Relaxed point defects in Rh2InSc (Fm-3m)

Each is one defect in a periodic cell, named by the atoms that it adds and removes. Nearby atoms may have rearranged, and its site needn't be the most stable one. Unless it was free, the lattice is the bulk crystal's, which may come from another functional.

One In vacancy (In15Rh32Sc16), relaxed in r2SCAN:
63
Lattice="-6.3922 6.3922 -6.3922 6.3922 6.3922 -6.3922 6.3922 -6.3922 -6.3922" pbc="T T T"
Rh 4.795 4.795 -14.382
In 3.189 3.189 -12.784
Sc 6.392 3.196 -12.784
Sc 3.196 6.392 -12.784
Rh 1.582 1.582 -11.203
Rh 4.794 1.597 -11.187
Rh 7.99 1.597 -11.187
Rh 1.597 4.794 -11.187
Rh 4.795 4.795 -11.186
Rh 1.597 7.99 -11.187
Sc 0 0 -9.655
In 3.189 0 -9.595
Sc 6.392 0 -9.588
In 9.595 0 -9.595
In 0 3.189 -9.595
Sc 3.196 3.196 -9.588
In 6.392 3.203 -9.581
Sc 0 6.392 -9.588
In 3.203 6.392 -9.581
In 0 9.595 -9.595
Rh 1.597 -1.597 -7.99
Rh 4.795 -1.598 -7.99
Rh 7.99 -1.598 -7.99
Rh -1.597 1.597 -7.99
Rh 1.597 1.597 -7.99
Rh 4.795 1.598 -7.99
Rh 7.99 1.598 -7.99
Rh -1.598 4.795 -7.99
Rh 1.598 4.795 -7.99
Rh 4.811 4.811 -7.974
Rh -1.598 7.99 -7.99
Rh 1.598 7.99 -7.99
Sc 6.392 -3.263 -6.392
In 3.203 -3.203 -6.392
In 0 0 -6.392
Sc 3.196 0 -6.392
In 6.392 0 -6.392
In -3.203 3.203 -6.392
Sc 0 3.196 -6.392
In 3.203 3.203 -6.392
Sc 6.392 3.263 -6.392
Sc -3.263 6.392 -6.392
In 0 6.392 -6.392
Sc 3.263 6.392 -6.392
Rh 4.811 -4.811 -4.811
Rh 1.597 -1.597 -4.794
Rh 4.795 -1.598 -4.795
Rh -1.597 1.597 -4.794
Rh 1.597 1.597 -4.794
Rh 4.795 1.598 -4.795
Rh -4.811 4.811 -4.811
Rh -1.598 4.795 -4.795
Rh 1.598 4.795 -4.795
Rh 4.811 4.811 -4.811
Sc 3.196 -3.196 -3.196
In 3.189 0 -3.189
Sc -3.196 3.196 -3.196
In 0 3.189 -3.189
Sc 3.196 3.196 -3.196
Sc 0 0 -3.129
Rh 1.582 -1.582 -1.582
Rh -1.582 1.582 -1.582
Rh 1.582 1.582 -1.582
